Relaxed point defects in CoAl2 (Fd-3m)

Each is one defect in a periodic cell, named by the atoms that it adds and removes. Nearby atoms may have rearranged, and its site needn't be the most stable one. Unless it was free, the lattice is the bulk crystal's, which may come from another functional.

One interstitial O atom (Al64Co32O, net moment 0.3 μB), relaxed in r2SCAN with the lattice free:
97
Lattice="0.03 0.03 -10.8029 10.8029 0.0301 -0.0301 -0.0301 -10.8029 0.0301" pbc="T T T"
Al 2.678 -8.061 -10.763
Al 5.405 -5.387 -10.799
Al 8.132 -2.682 -10.793
Al 10.806 0.046 -10.829
Co 7.767 -5.024 -10.472
Co 5.759 -3.019 -10.456
Co 2.341 -10.434 -10.426
Co 0.336 -8.425 -10.442
Al 9.451 -6.711 -10.001
Al 4.029 -1.361 -9.969
Al 8.902 -9.403 -9.46
Al 6.76 -7.261 -9.46
Al 10.006 -4.013 -9.462
Al 6.752 -0.792 -9.474
Al 4.568 -9.441 -9.444
Al 1.347 -6.187 -9.432
Al 3.513 -4.042 -9.433
Al 1.348 -1.877 -9.433
Al 4.056 -6.734 -8.901
Al 9.459 -1.304 -8.931
Co 7.767 -3.003 -8.451
Co 0.324 -10.455 -8.409
Co 2.357 -8.425 -8.421
Co 5.738 -5.036 -8.439
Al 10.801 -8.059 -8.113
Al 8.104 -5.362 -8.113
Al 5.405 -2.676 -8.088
Al 2.714 0.016 -8.088
Co 8.44 -7.722 -7.764
Co 10.462 -5.7 -7.774
Co 5.083 -0.307 -7.792
Co 3.045 -2.345 -7.749
Al 6.751 -9.412 -7.316
Al 1.347 -4.043 -7.288
Al 9.451 -9.948 -6.763
Al 4.051 -8.861 -6.771
Al 6.215 -6.712 -6.763
Al 9.451 -3.473 -6.763
Al 7.332 -1.308 -6.801
Al 1.887 -6.741 -6.733
Al 4.056 -4.573 -6.741
Al 0.816 -1.334 -6.741
Al 1.346 -9.433 -6.183
Al 6.76 -4.014 -6.213
Co 10.452 -7.722 -5.752
Co 8.44 -5.711 -5.752
Co 5.057 -2.319 -5.699
Co 3.071 -0.333 -5.699
Al 5.397 -10.766 -5.447
Al 8.099 -8.064 -5.411
Al 10.801 -5.362 -5.416
Al 2.678 -2.712 -5.413
Co 7.77 -10.428 -5.082
Co 5.735 -8.393 -5.082
Co 2.357 -5.054 -5.049
Co 0.336 -3.033 -5.049
Al 4.051 -6.704 -4.614
Al 9.489 -1.308 -4.644
Al 6.847 -1.882 -4.159
Al 10.004 -9.412 -4.063
Al 3.478 -9.346 -4.129
Al 6.751 -6.158 -4.063
Al 8.902 -4.014 -4.072
Al 1.346 -7.291 -4.042
Al 4.568 -4.03 -4.034
Al 1.36 -0.822 -4.034
Al 4.003 -1.387 -3.587
Al 9.451 -6.712 -3.527
Co 5.918 -10.245 -3.23
Co 7.77 -8.393 -3.046
Co 0.324 -5.066 -3.02
Co 2.341 -3.049 -3.041
Al 8.135 -10.766 -2.708
Al 5.397 -8.027 -2.708
Al 2.684 -5.417 -2.687
Al 10.776 -2.676 -2.717
Co 5.053 -5.712 -2.365
Co 8.387 -2.319 -2.368
Co 10.48 -0.307 -2.395
Co 3.041 -7.806 -2.338
O 4.804 -0.586 -2.115
Al 6.722 -4.03 -1.88
Al 1.33 -9.471 -1.85
Al 9.459 -8.861 -1.363
Al 7.302 -6.704 -1.363
Al 9.429 -4.573 -1.368
Al 3.973 -9.918 -1.285
Al 0.786 -6.764 -1.338
Al 3.999 -3.536 -1.311
Al 1.854 -1.391 -1.311
Al 6.275 -1.387 -1.315
Al 6.817 -9.346 -0.79
Al 1.318 -4.072 -0.795
Co 5.026 -7.806 -0.352
Co 10.437 -2.345 -0.357
Co 8.387 -0.333 -0.383
Co 3.015 -5.756 -0.327
